Relaxed structures from a DFT study of Tl on B's site at the intrinsic stacking fault on (111) in BN (F-43m)

They can include metastable forms and reference structures, such as a clean host or a free molecule. Learned potentials proposed many of the starting structures, and made any amorphous part.

A guest at one site (B131N132Tl), relaxed in r2SCAN:
264
Lattice="7.6573 -4.4209 0 0 8.8419 0 0 0 22.9619" pbc="T T T"
N 6.38 -2.21 1.528
N 0.003 0.001 1.523
N 2.553 0 1.529
N 5.103 0.001 1.523
N 1.277 2.21 1.529
N 3.828 2.21 1.529
N 6.382 2.211 1.528
N -0.001 4.421 1.528
N 2.553 4.418 1.523
N 5.106 4.421 1.528
N 1.277 6.63 1.528
N 3.829 6.63 1.528
B 5.105 -2.948 2.047
B 1.277 -0.737 2.045
B 3.829 -0.737 2.045
B 6.375 -0.734 2.041
B 0.001 1.474 2.045
B 2.553 1.473 2.049
B 5.105 1.474 2.045
B 1.277 3.683 2.045
B 3.829 3.683 2.045
B 6.387 3.687 2.041
B 0 5.894 2.047
B 2.553 5.888 2.041
N 5.105 -2.948 3.608
N 1.279 -0.739 3.602
N 3.827 -0.739 3.602
N 6.369 -0.73 3.594
N 0 1.476 3.602
N 2.553 1.473 3.612
N 5.106 1.476 3.602
N 1.274 3.683 3.602
N 3.832 3.683 3.602
N 6.394 3.691 3.594
N 0 5.894 3.608
N 2.553 5.88 3.594
B 6.387 -3.679 4.123
B 5.098 -1.472 4.123
B 7.637 -1.462 4.104
B 1.276 0.736 4.128
B 3.829 0.736 4.128
B 6.376 0.742 4.123
B 2.553 2.947 4.128
B 5.125 2.959 4.104
B 1.275 5.15 4.123
B 3.831 5.15 4.123
B 2.553 7.345 4.104
B 0.007 7.37 4.123
N 7.614 -1.449 5.637
N 5.149 2.972 5.637
N 2.553 7.318 5.637
N 6.388 -3.673 5.689
N 5.092 -1.473 5.689
N 1.273 0.734 5.695
N 3.833 0.734 5.695
N 6.374 0.748 5.689
N 2.553 2.952 5.695
N 1.27 5.146 5.689
N 3.835 5.146 5.689
N 0.013 7.369 5.689
B 6.358 -2.198 6.205
B 2.553 -0.082 6.167
B 0.006 0.003 6.216
B 5.1 0.003 6.216
B 7.636 0.013 6.205
B 6.404 2.222 6.205
B 1.206 2.251 6.167
B 3.9 2.251 6.167
B 2.553 4.415 6.216
B 5.127 4.434 6.205
B 1.276 6.605 6.205
B 3.83 6.605 6.205
N 2.553 -0.362 7.655
N 0.963 2.391 7.655
N 4.142 2.391 7.655
N 6.316 -2.192 7.788
N 0.015 0.008 7.783
N 5.091 0.008 7.783
N 7.609 0.047 7.788
N 6.446 2.229 7.788
N 2.553 4.404 7.783
N 5.154 4.468 7.788
N 1.26 6.565 7.788
N 3.845 6.565 7.788
B 5.105 -2.948 8.312
B 7.574 -2.91 8.292
B 3.838 -0.829 8.292
B 6.354 -0.721 8.315
Tl 2.553 1.473 8.327
B 5.189 1.511 8.292
B 1.202 3.738 8.292
B 3.904 3.738 8.292
B 6.408 3.699 8.315
B 0 5.894 8.312
B 2.553 5.863 8.315
B 1.267 8.013 8.292
N 5.105 -2.948 9.891
N 1.284 -0.742 9.892
N 3.821 -0.742 9.892
N 6.373 -0.732 9.888
N 0 1.483 9.892
N 5.105 1.483 9.892
N 1.268 3.68 9.892
N 3.837 3.68 9.892
N 6.39 3.689 9.888
N 0 5.894 9.891
N 2.553 5.884 9.888
N 2.553 1.473 10.277
B 6.381 -3.681 10.419
B 5.102 -1.476 10.419
B 7.651 -1.47 10.422
B 6.382 0.74 10.419
B 5.111 2.951 10.422
B 1.273 5.156 10.419
B 3.832 5.156 10.419
B 0.003 7.366 10.419
B 2.553 7.361 10.422
B 1.258 0.726 10.516
B 3.848 0.726 10.516
B 2.553 2.969 10.516
N 2.553 -1.472 12.005
N 5.108 -1.477 12
N 6.386 0.736 12
N 0.002 2.946 12.005
N 5.103 2.946 12.005
N 7.655 2.944 12
N 1.275 5.162 12
N 3.83 5.162 12
N 6.377 5.157 12
N 1.244 0.718 12.066
N 3.862 0.718 12.066
N 2.553 2.985 12.066
B 5.105 -2.948 12.527
B 6.384 -0.738 12.529
B 6.379 3.683 12.529
B 0 5.894 12.527
B 2.553 5.897 12.529
B 7.644 -2.95 12.552
B 3.838 -0.748 12.552
B 2.553 1.473 12.57
B 5.119 1.471 12.552
B 1.272 3.697 12.552
B 3.834 3.697 12.552
B 1.268 8.094 12.552
N 5.105 -2.948 14.104
N 7.651 -2.944 14.117
N 3.829 -0.744 14.117
N 6.379 -0.736 14.105
N 2.553 1.473 14.124
N 5.112 1.477 14.117
N 1.27 3.688 14.117
N 3.835 3.688 14.117
N 6.383 3.685 14.105
N 0 5.894 14.104
N 2.553 5.892 14.105
N 1.276 8.097 14.117
B 5.106 -1.476 14.63
B 7.653 -1.471 14.634
B 1.273 0.734 14.637
B 3.833 0.734 14.637
B 6.384 0.737 14.63
B 5.11 2.95 14.634
B 2.553 2.951 14.637
B 1.275 5.159 14.63
B 3.83 5.159 14.63
B 6.379 5.158 14.63
B -0.001 7.366 14.63
B 2.553 7.363 14.634
N 5.107 -1.475 16.188
N 7.656 -1.473 16.19
N 1.275 0.736 16.19
N 3.83 0.736 16.19
N 6.383 0.736 16.188
N 2.553 2.949 16.19
N 5.107 2.948 16.19
N 7.656 2.946 16.188
N 1.276 5.159 16.188
N 3.829 5.159 16.188
N 6.38 5.157 16.188
N 2.553 7.366 16.19
B 3.829 -2.211 16.707
B 6.381 -2.211 16.707
B 2.553 -0.001 16.707
B 5.107 -0.001 16.707
B 1.276 2.211 16.707
B 3.83 2.211 16.707
B 6.382 2.21 16.707
B 0 4.421 16.707
B 2.553 4.423 16.707
B 5.105 4.421 16.707
B 7.656 4.42 16.707
B 1.276 6.631 16.707
N 3.829 -2.211 18.264
N 6.381 -2.211 18.264
N 0 -0.001 18.264
N 2.553 -0.001 18.264
N 5.106 -0.001 18.264
N 1.276 2.21 18.264
N 3.829 2.21 18.264
N 6.381 2.21 18.264
N 0.001 4.421 18.264
N 2.553 4.421 18.264
N 5.105 4.421 18.264
N 1.276 6.631 18.264
B 5.105 -2.948 18.782
B 1.276 -0.737 18.782
B 3.829 -0.737 18.782
B 6.382 -0.737 18.782
B 0 1.473 18.782
B 2.553 1.473 18.781
B 5.105 1.473 18.782
B 1.276 3.684 18.782
B 3.829 3.684 18.782
B 6.381 3.684 18.782
B 0 5.894 18.782
B 2.553 5.895 18.782
N 5.105 -2.948 20.339
N 1.276 -0.737 20.339
N 3.829 -0.737 20.339
N 6.381 -0.737 20.339
N 0 1.473 20.339
N 2.553 1.473 20.338
N 5.105 1.473 20.339
N 1.277 3.684 20.339
N 3.829 3.684 20.339
N 6.381 3.684 20.339
N 0 5.894 20.339
N 2.553 5.894 20.339
B 6.381 -3.684 20.857
B 2.553 -1.474 20.857
B 5.105 -1.474 20.857
B 1.277 0.737 20.856
B 3.829 0.737 20.856
B 6.381 0.737 20.857
B 0 2.947 20.857
B 2.553 2.947 20.856
B 5.105 2.947 20.857
B 1.276 5.158 20.857
B 3.829 5.158 20.857
B 0 7.368 20.857
N 6.381 -3.684 22.414
N 2.553 -1.474 22.415
N 5.105 -1.474 22.414
N 1.277 0.737 22.413
N 3.828 0.737 22.413
N 6.381 0.737 22.414
N 0 2.947 22.415
N 2.553 2.946 22.413
N 5.105 2.947 22.415
N 1.276 5.157 22.414
N 3.829 5.157 22.414
N 0.001 7.368 22.414
B 3.829 -2.211 22.932
B 6.381 -2.211 22.932
B 0.001 0 22.93
B 2.553 0 22.932
B 5.104 0 22.93
B 1.277 2.21 22.932
B 3.829 2.21 22.932
B 6.382 2.21 22.932
B 0 4.421 22.932
B 2.553 4.419 22.93
B 5.105 4.421 22.932
B 1.276 6.631 22.932

A guest at one site (B131N132Tl), relaxed in r2SCAN:
264
Lattice="7.6573 -4.4209 0 0 8.8419 0 0 0 22.9619" pbc="T T T"
N 2.553 -0.36 1.403
N 0.965 2.39 1.403
N 4.14 2.39 1.403
N 6.317 -2.192 1.535
N 0.014 0.008 1.53
N 5.091 0.008 1.53
N 7.609 0.046 1.535
N 6.446 2.229 1.535
N 2.553 4.404 1.53
N 5.154 4.467 1.535
N 1.26 6.566 1.535
N 3.845 6.566 1.535
B 7.574 -2.911 2.039
B 3.839 -0.828 2.039
B 5.189 1.51 2.039
B 1.203 3.737 2.039
B 3.903 3.737 2.039
B 1.267 8.014 2.039
B 5.105 -2.948 2.06
B 6.355 -0.722 2.061
Tl 2.553 1.473 2.085
B 6.408 3.699 2.061
B 0 5.894 2.06
B 2.553 5.863 2.061
N 5.105 -2.948 3.64
N 1.284 -0.742 3.639
N 3.822 -0.742 3.639
N 6.373 -0.733 3.635
N 0 1.482 3.639
N 5.106 1.482 3.639
N 1.269 3.68 3.639
N 3.836 3.68 3.639
N 6.389 3.688 3.635
N 0 5.894 3.64
N 2.553 5.885 3.635
N 2.553 1.473 4.038
B 6.381 -3.683 4.163
B 5.104 -1.475 4.163
B 7.652 -1.471 4.163
B 6.382 0.738 4.163
B 5.111 2.95 4.163
B 1.275 5.157 4.163
B 3.831 5.157 4.163
B 0.002 7.367 4.163
B 2.553 7.361 4.163
B 1.257 0.725 4.262
B 3.849 0.725 4.262
B 2.553 2.97 4.262
N 5.109 -1.476 5.733
N 6.385 0.734 5.733
N -0.001 2.947 5.733
N 5.106 2.947 5.733
N 7.654 2.945 5.733
N 1.277 5.161 5.733
N 3.829 5.161 5.733
N 6.378 5.155 5.733
N 2.553 7.367 5.733
N 1.241 0.716 5.798
N 3.864 0.716 5.798
N 2.553 2.987 5.798
B 3.831 -2.21 6.252
B 6.381 -2.214 6.252
B 2.553 -0.011 6.283
B 5.122 -0.01 6.282
B 1.267 2.215 6.283
B 3.838 2.215 6.283
B 6.382 2.207 6.252
B 0.002 4.422 6.252
B 2.553 4.44 6.282
B 5.103 4.422 6.252
B 7.641 4.411 6.282
B 1.274 6.632 6.252
N 3.83 -2.209 7.817
N 6.382 -2.213 7.817
N 2.553 -0.005 7.832
N 5.117 -0.007 7.834
N 1.273 2.212 7.832
N 3.833 2.212 7.832
N 6.38 2.208 7.817
N 0.002 4.421 7.817
N 2.553 4.434 7.834
N 5.103 4.421 7.817
N 7.646 4.414 7.834
N 1.275 6.633 7.817
B 5.105 -2.948 8.335
B 7.653 -2.95 8.344
B 3.833 -0.74 8.344
B 6.387 -0.74 8.343
B 2.553 1.473 8.345
B 5.11 1.471 8.344
B 1.276 3.689 8.344
B 3.829 3.689 8.344
B 6.376 3.681 8.343
B 0 5.894 8.335
B 2.553 5.9 8.343
B 1.272 8.102 8.344
N 5.105 -2.948 9.896
N 7.656 -2.948 9.9
N 3.83 -0.738 9.9
N 6.385 -0.739 9.9
N 2.553 1.473 9.9
N 5.107 1.472 9.9
N 1.276 3.685 9.9
N 3.829 3.685 9.9
N 6.378 3.682 9.9
N 0 5.894 9.896
N 2.553 5.898 9.9
N 1.275 8.104 9.9
B 2.553 -1.473 10.423
B 5.107 -1.475 10.421
B 1.275 0.736 10.421
B 3.83 0.736 10.421
B 6.383 0.735 10.421
B 0.001 2.947 10.423
B 2.553 2.948 10.421
B 5.105 2.947 10.423
B 7.656 2.946 10.421
B 1.276 5.159 10.421
B 3.829 5.159 10.421
B 6.38 5.156 10.421
N 2.553 -1.473 11.991
N 5.106 -1.474 11.99
N 1.276 0.736 11.99
N 3.829 0.736 11.99
N 6.382 0.736 11.99
N 0.001 2.947 11.991
N 2.553 2.947 11.99
N 5.105 2.947 11.991
N 1.276 5.158 11.99
N 3.829 5.158 11.99
N 6.381 5.157 11.99
N 0 7.367 11.99
B 5.105 -2.948 12.516
B 1.276 -0.737 12.516
B 3.829 -0.737 12.516
B 6.382 -0.737 12.516
B 0 1.473 12.516
B 2.553 1.473 12.516
B 5.105 1.473 12.516
B 1.277 3.684 12.516
B 3.829 3.684 12.516
B 6.381 3.683 12.516
B 0 5.894 12.516
B 2.553 5.895 12.516
N 5.105 -2.948 14.085
N 1.276 -0.737 14.085
N 3.829 -0.737 14.085
N 6.381 -0.737 14.085
N 0 1.473 14.085
N 2.553 1.473 14.084
N 5.105 1.473 14.085
N 1.277 3.684 14.085
N 3.829 3.684 14.085
N 6.381 3.684 14.085
N 0 5.894 14.085
N 2.553 5.894 14.085
B 6.381 -3.684 14.605
B 2.553 -1.474 14.606
B 5.105 -1.474 14.605
B 1.277 0.737 14.605
B 3.829 0.737 14.605
B 6.381 0.736 14.605
B 0 2.947 14.606
B 2.553 2.947 14.605
B 5.105 2.947 14.606
B 1.276 5.157 14.605
B 3.829 5.157 14.605
B 0 7.368 14.605
N 6.381 -3.684 16.161
N 2.553 -1.474 16.162
N 5.105 -1.474 16.161
N 1.277 0.737 16.161
N 3.828 0.737 16.161
N 6.381 0.737 16.161
N 0 2.947 16.162
N 2.553 2.946 16.161
N 5.105 2.947 16.162
N 1.276 5.157 16.161
N 3.829 5.157 16.161
N 0 7.368 16.161
B 3.829 -2.211 16.68
B 6.381 -2.211 16.68
B 0.001 0 16.678
B 2.553 0 16.68
B 5.104 0 16.678
B 1.277 2.21 16.68
B 3.829 2.21 16.68
B 6.382 2.21 16.68
B 0 4.421 16.68
B 2.553 4.419 16.678
B 5.105 4.421 16.68
B 1.276 6.631 16.68
N 6.38 -2.21 18.237
N 0.003 0.001 18.233
N 2.553 0 18.238
N 5.103 0.001 18.233
N 1.277 2.21 18.238
N 3.828 2.21 18.238
N 6.382 2.211 18.237
N -0.001 4.421 18.237
N 2.553 4.418 18.233
N 5.106 4.421 18.237
N 1.277 6.63 18.237
N 3.829 6.63 18.237
B 5.105 -2.948 18.756
B 1.277 -0.737 18.754
B 3.829 -0.737 18.754
B 6.376 -0.734 18.751
B 0.001 1.473 18.754
B 2.553 1.473 18.758
B 5.105 1.473 18.754
B 1.277 3.683 18.754
B 3.829 3.683 18.754
B 6.387 3.687 18.751
B 0 5.894 18.756
B 2.553 5.887 18.751
N 5.105 -2.948 20.317
N 3.827 -0.739 20.312
N 6.369 -0.73 20.303
N 0 1.476 20.312
N 2.553 1.473 20.321
N 5.106 1.476 20.312
N 1.274 3.683 20.312
N 3.832 3.683 20.312
N 6.394 3.691 20.303
N 0 5.894 20.317
N 2.553 5.88 20.303
N 1.279 8.103 20.312
B 6.386 -3.68 20.832
B 5.098 -1.472 20.832
B 7.638 -1.462 20.813
B 1.276 0.736 20.837
B 3.829 0.736 20.837
B 6.376 0.741 20.832
B 2.553 2.947 20.837
B 5.125 2.958 20.813
B 1.275 5.15 20.832
B 3.831 5.15 20.832
B 2.553 7.345 20.813
B 0.007 7.37 20.832
N 7.615 -1.449 22.346
N 5.148 2.972 22.346
N 2.553 7.318 22.346
N 6.388 -3.674 22.398
N 5.092 -1.474 22.398
N 1.273 0.734 22.404
N 3.833 0.734 22.404
N 6.374 0.747 22.398
N 2.553 2.951 22.404
N 1.27 5.146 22.398
N 3.835 5.146 22.398
N 0.013 7.368 22.398
B 6.359 -2.199 22.914
B 2.553 -0.081 22.876
B 0.006 0.003 22.925
B 5.1 0.003 22.925
B 7.636 0.013 22.914
B 6.404 2.222 22.914
B 1.207 2.25 22.876
B 3.899 2.25 22.876
B 2.553 4.414 22.925
B 5.127 4.434 22.914
B 1.276 6.605 22.914
B 3.83 6.605 22.914

A guest at one site (B131N132Tl), relaxed in r2SCAN:
264
Lattice="7.6573 -4.4209 0 0 8.8419 0 0 0 22.9619" pbc="T T T"
Tl 0.001 0 0.001
N 3.821 -2.206 1.551
N 6.374 -2.214 1.555
N 2.553 0.009 1.555
N 5.105 0 1.556
N 1.284 2.207 1.555
N 3.837 2.215 1.551
N 6.389 2.206 1.555
N 0.001 4.412 1.551
N 2.553 4.421 1.556
N 5.105 4.429 1.555
N 1.27 6.627 1.555
N 0.001 0 1.954
B 5.1 -2.944 2.079
B 3.829 -0.735 2.079
B 6.38 -0.738 2.079
B 2.558 1.477 2.079
B 5.107 1.473 2.079
B 1.278 3.683 2.079
B 3.829 3.686 2.079
B 0.001 5.888 2.079
B 2.551 5.894 2.079
B 1.297 -0.748 2.178
B 0.001 1.497 2.178
B 6.362 3.673 2.178
N 5.104 -2.947 3.649
N 3.833 -0.739 3.649
N 6.382 -0.733 3.649
N 2.554 1.474 3.649
N 5.102 1.472 3.649
N 1.276 3.688 3.649
N 3.826 3.682 3.649
N 0.001 5.894 3.649
N 2.557 5.893 3.649
N 1.312 -0.757 3.714
N 0.001 1.514 3.714
N 6.347 3.664 3.714
B 6.372 -3.679 4.199
B 2.57 -1.483 4.198
B 5.108 -1.472 4.168
B 1.286 0.742 4.199
B 3.829 0.734 4.168
B 6.379 0.738 4.168
B 2.551 2.949 4.168
B 5.089 2.938 4.198
B 0.001 2.967 4.198
B 1.279 5.159 4.168
B 3.829 5.155 4.168
B 0.001 7.358 4.199
N 6.378 -3.682 5.748
N 2.565 -1.48 5.75
N 5.107 -1.473 5.733
N 1.281 0.739 5.748
N 3.828 0.735 5.733
N 6.38 0.739 5.733
N 2.551 2.947 5.733
N 5.094 2.941 5.75
N 0.001 2.961 5.75
N 1.278 5.16 5.733
N 3.83 5.156 5.733
N 0.001 7.364 5.748
B 3.834 -2.213 6.259
B 6.381 -2.205 6.26
B 0.001 0 6.261
B 2.557 -0.002 6.26
B 5.105 0 6.251
B 1.277 2.216 6.26
B 3.824 2.208 6.259
B 6.377 2.208 6.26
B 0.001 4.427 6.259
B 2.553 4.421 6.251
B 5.101 4.419 6.26
B 1.281 6.629 6.26
N 3.833 -2.212 7.816
N 6.381 -2.209 7.817
N 0.001 0 7.816
N 2.555 -0.001 7.817
N 5.105 0 7.812
N 1.277 2.212 7.817
N 3.826 2.208 7.816
N 6.38 2.209 7.817
N 0.001 4.425 7.816
N 2.553 4.421 7.812
N 5.104 4.42 7.817
N 1.278 6.63 7.817
B 5.106 -2.948 8.335
B 1.278 -0.737 8.333
B 3.831 -0.738 8.332
B 6.382 -0.735 8.332
B 0.001 1.475 8.333
B 2.552 1.473 8.335
B 5.104 1.473 8.332
B 1.277 3.686 8.332
B 3.828 3.683 8.332
B 6.381 3.684 8.333
B 0.001 5.895 8.335
B 2.554 5.894 8.332
N 5.106 -2.948 9.891
N 1.277 -0.737 9.89
N 3.83 -0.737 9.89
N 6.382 -0.736 9.89
N 0.001 1.474 9.89
N 2.552 1.473 9.891
N 5.105 1.473 9.89
N 1.277 3.685 9.89
N 3.828 3.684 9.89
N 6.381 3.684 9.89
N 0.001 5.895 9.891
N 2.554 5.894 9.89
B 6.382 -3.684 10.412
B 2.553 -1.474 10.412
B 5.106 -1.474 10.412
B 1.277 0.737 10.412
B 3.829 0.737 10.412
B 6.381 0.737 10.412
B 0.001 2.948 10.412
B 2.553 2.947 10.412
B 5.105 2.947 10.412
B 1.277 5.158 10.412
B 3.829 5.158 10.412
B 0.001 7.368 10.412
N 6.382 -3.684 11.981
N 2.553 -1.474 11.981
N 5.105 -1.474 11.982
N 1.277 0.737 11.981
N 3.829 0.737 11.982
N 6.382 0.737 11.982
N 0.001 2.947 11.981
N 2.553 2.947 11.982
N 5.105 2.947 11.981
N 1.277 5.158 11.982
N 3.829 5.158 11.982
N 0.001 7.368 11.981
B 5.105 -2.947 12.507
B 1.277 -0.737 12.507
B 3.829 -0.737 12.507
B 6.382 -0.737 12.507
B 0.001 1.473 12.507
B 2.553 1.474 12.507
B 5.105 1.474 12.507
B 1.277 3.684 12.507
B 3.829 3.684 12.507
B 6.382 3.684 12.507
B 0.001 5.895 12.507
B 2.553 5.895 12.507
N 5.105 -2.947 14.076
N 1.276 -0.736 14.075
N 3.829 -0.737 14.075
N 6.382 -0.737 14.075
N 0.001 1.473 14.075
N 2.553 1.474 14.076
N 5.106 1.474 14.075
N 1.277 3.684 14.075
N 3.829 3.684 14.075
N 6.382 3.684 14.075
N 0.001 5.895 14.076
N 2.553 5.895 14.075
B 6.382 -3.684 14.597
B 2.552 -1.473 14.595
B 5.105 -1.473 14.597
B 1.276 0.737 14.597
B 3.83 0.737 14.597
B 6.381 0.737 14.597
B 0.001 2.946 14.595
B 2.553 2.948 14.597
B 5.107 2.948 14.595
B 1.277 5.158 14.597
B 3.829 5.158 14.597
B 0.001 7.369 14.597
N 2.55 -1.472 16.149
N 0.001 2.944 16.149
N 5.108 2.949 16.149
N 6.382 -3.684 16.154
N 5.104 -1.473 16.153
N 1.276 0.737 16.154
N 3.83 0.737 16.153
N 6.382 0.736 16.153
N 2.554 2.948 16.153
N 1.277 5.157 16.153
N 3.828 5.158 16.153
N 0.001 7.369 16.154
B 3.823 -2.207 16.667
B 6.382 -2.211 16.67
B 0.001 0 16.674
B 2.552 0 16.67
B 5.105 0 16.672
B 1.277 2.21 16.67
B 3.835 2.214 16.667
B 6.382 2.211 16.67
B 0.001 4.414 16.667
B 2.553 4.421 16.672
B 5.106 4.421 16.67
B 1.276 6.632 16.67
N 3.817 -2.203 18.219
N 6.379 -2.211 18.228
N 0.001 0 18.237
N 2.554 0.003 18.228
N 5.105 0 18.233
N 1.279 2.21 18.228
N 3.841 2.218 18.219
N 6.384 2.209 18.228
N 0.001 4.407 18.219
N 2.553 4.421 18.233
N 5.105 4.424 18.228
N 1.275 6.63 18.228
B 5.085 -2.936 18.729
B 3.824 -0.732 18.748
B 6.38 -0.744 18.748
B 2.573 1.485 18.729
B 5.112 1.476 18.748
B 1.279 3.677 18.748
B 3.834 3.689 18.748
B 0.001 5.872 18.729
B 2.546 5.897 18.748
B 1.277 -0.737 18.753
B 0.001 1.474 18.753
B 6.381 3.684 18.753
N 5.062 -2.922 20.262
N 1.28 -0.739 20.32
N 3.822 -0.726 20.314
N 6.376 -0.748 20.314
N 0.001 1.478 20.32
N 2.596 1.499 20.262
N 5.118 1.474 20.314
N 1.283 3.673 20.314
N 3.836 3.695 20.314
N 6.378 3.682 20.32
N 0.001 5.845 20.262
N 2.54 5.895 20.314
B 6.312 -3.644 20.792
B 2.548 -1.471 20.841
B 5.084 -1.46 20.83
B 3.852 0.749 20.83
B 6.381 0.711 20.83
B 1.347 0.777 20.792
B 0.001 2.941 20.841
B 2.575 2.961 20.83
B 5.111 2.95 20.841
B 1.278 5.132 20.83
B 3.806 5.17 20.83
B 0.001 7.288 20.792
N 6.07 -3.504 22.28
N 1.588 0.917 22.28
N 0.001 7.009 22.28
N 2.539 -1.465 22.408
N 5.057 -1.427 22.413
N 6.365 0.672 22.413
N 3.894 0.756 22.413
N 0.001 2.931 22.408
N 2.601 2.994 22.413
N 5.12 2.956 22.408
N 1.293 5.093 22.413
N 3.764 5.177 22.413
B 3.803 -2.195 22.939
B 6.308 -2.157 22.917
B 2.636 0.037 22.917
B 5.105 0 22.938
B 6.372 2.12 22.917
B 3.856 2.226 22.939
B 1.351 2.264 22.917
B 0.001 4.39 22.939
B 2.553 4.421 22.938
B 5.022 4.458 22.917
B 1.286 6.541 22.917
